Relaxed surfaces of YRh6Sb4 (P-6m2)

Miller indices refer to the conventional cell with roughly a = 7.6 Å, c = 4.0 Å. A slab's termination, or an adsorbate's site, needn't be the most stable one. Unless it was free, the lattice is the bulk crystal's, which may come from another functional.

A (10-11) slab (18 Rh, 12 Sb and 3 Y atoms), relaxed in RPBE with the first 14 atoms held:
33
Lattice="7.6952 0 0 3.8476 7.7901 0 0 0 25.4811" pbc="T T F"
Sb 7.695 0.963 10.929
Rh 3.848 4.574 11.101
Y 7.695 4.178 11.341
Rh 7.695 7.484 11.697
Sb 5.498 6.308 12.409
Sb 9.893 6.308 12.409
Sb 3.848 2.278 12.491
Rh 1.523 1.13 13.186
Rh 6.172 1.13 13.186
Rh 2.29 4.092 13.751
Rh 5.405 4.092 13.751
Sb 7.695 3.052 14.38
Rh 3.848 6.663 14.552
Y 7.695 6.267 14.792
Rh 3.848 2.522 7.864
Y 7.695 2.323 8.249
Sb 2.334 4.371 8.84
Sb 5.361 4.371 8.84
Rh 7.695 5.323 8.751
Sb 3.848 0.164 8.948
Rh 5.373 6.871 9.829
Rh 10.017 6.871 9.829
Rh 2.279 2.028 10.231
Rh 5.416 2.028 10.231
Rh 3.848 1.788 15.057
Sb 1.68 0.599 15.952
Sb 6.015 0.599 15.952
Sb 3.848 4.32 16.027
Rh 6.196 3.129 16.471
Rh 9.195 3.129 16.471
Rh 5.714 5.971 16.778
Rh 9.676 5.971 16.778
Sb 7.695 4.749 17.922

A (10-11) slab (18 Rh, 12 Sb and 3 Y atoms), relaxed in RPBE with the first 22 atoms held:
33
Lattice="7.6952 0 0 3.8476 7.7901 0 0 0 25.4811" pbc="T T F"
Rh 3.848 2.522 6.614
Y 7.695 2.323 6.999
Rh 7.695 5.323 7.501
Sb 2.334 4.371 7.59
Sb 5.361 4.371 7.59
Sb 3.848 0.164 7.698
Rh 5.373 6.871 8.579
Rh 10.017 6.871 8.579
Rh 2.279 2.028 8.981
Rh 5.416 2.028 8.981
Sb 7.695 0.963 9.679
Rh 3.848 4.574 9.851
Y 7.695 4.178 10.091
Rh 7.695 7.484 10.447
Sb 3.848 2.278 11.241
Sb 5.498 6.308 11.159
Sb 9.893 6.308 11.159
Rh 1.523 1.13 11.936
Rh 6.172 1.13 11.936
Rh 2.29 4.092 12.501
Rh 5.405 4.092 12.501
Sb 7.695 3.052 13.13
Rh 3.848 6.746 13.318
Y 7.695 6.282 13.651
Rh 3.848 1.818 13.818
Sb 1.683 0.652 14.735
Sb 6.012 0.652 14.735
Sb 3.848 4.37 14.757
Rh 6.2 3.197 15.221
Rh 9.19 3.197 15.221
Rh 5.672 6.028 15.588
Rh 9.718 6.028 15.588
Sb 7.695 4.822 16.691

A (10-11) slab with CO added as an adsorbate (1 C, 1 O, 18 Rh, 12 Sb and 3 Y atoms), relaxed in RPBE with the first 22 atoms held:
35
Lattice="7.6952 0 0 3.8476 7.7901 0 0 0 25.4811" pbc="T T F"
Sb 7.695 4.749 6.309
Rh 5.714 5.971 7.454
Rh 9.676 5.971 7.454
Rh 6.196 3.129 7.76
Rh 9.195 3.129 7.76
Sb 3.848 4.32 8.204
Sb 1.68 0.599 8.279
Sb 6.015 0.599 8.279
Rh 3.848 1.788 9.174
Y 7.695 6.267 9.439
Rh 3.848 6.663 9.679
Sb 7.695 3.052 9.851
Rh 2.29 4.092 10.48
Rh 5.405 4.092 10.48
Rh 1.523 1.13 11.045
Rh 6.172 1.13 11.045
Sb 3.848 2.278 11.74
Sb 5.498 6.308 11.822
Sb 9.893 6.308 11.822
Rh 7.695 7.484 12.534
Y 7.695 4.178 12.891
Rh 3.848 4.574 13.13
Sb 7.726 0.966 13.285
Rh 5.408 2.057 13.929
Rh 2.38 1.977 13.991
Rh 10.056 6.825 14.412
Rh 5.403 6.911 14.386
Sb 3.918 0.118 15.302
Sb 5.325 4.484 15.344
Sb 2.272 4.178 15.421
Rh 7.713 5.298 15.475
Y 7.143 2.136 16.082
Rh 4.168 2.416 16.49
C 4.213 2.257 18.348
O 4.267 2.166 19.513

A (10-11) slab with CO added as an adsorbate (1 C, 1 O, 18 Rh, 12 Sb and 3 Y atoms), relaxed in RPBE with the first 22 atoms held:
35
Lattice="7.6952 0 0 3.8476 7.7901 0 0 0 25.4811" pbc="T T F"
Sb 7.695 4.749 6.309
Rh 5.714 5.971 7.454
Rh 9.676 5.971 7.454
Rh 6.196 3.129 7.76
Rh 9.195 3.129 7.76
Sb 3.848 4.32 8.204
Sb 1.68 0.599 8.279
Sb 6.015 0.599 8.279
Rh 3.848 1.788 9.174
Y 7.695 6.267 9.439
Rh 3.848 6.663 9.679
Sb 7.695 3.052 9.851
Rh 2.29 4.092 10.48
Rh 5.405 4.092 10.48
Rh 1.523 1.13 11.045
Rh 6.172 1.13 11.045
Sb 3.848 2.278 11.74
Sb 5.498 6.308 11.822
Sb 9.893 6.308 11.822
Rh 7.695 7.484 12.534
Y 7.695 4.178 12.891
Rh 3.848 4.574 13.13
Sb 7.722 0.962 13.287
Rh 5.423 2.038 13.935
Rh 2.362 2.004 14.03
Rh 10.034 6.813 14.399
Rh 5.381 6.902 14.389
Sb 3.892 0.118 15.269
Sb 5.331 4.433 15.305
Sb 2.29 4.252 15.452
Rh 7.689 5.298 15.482
Y 7.404 2.246 16.093
Rh 4.101 2.421 16.467
C 5.258 2.104 17.867
O 6.378 1.935 18.312
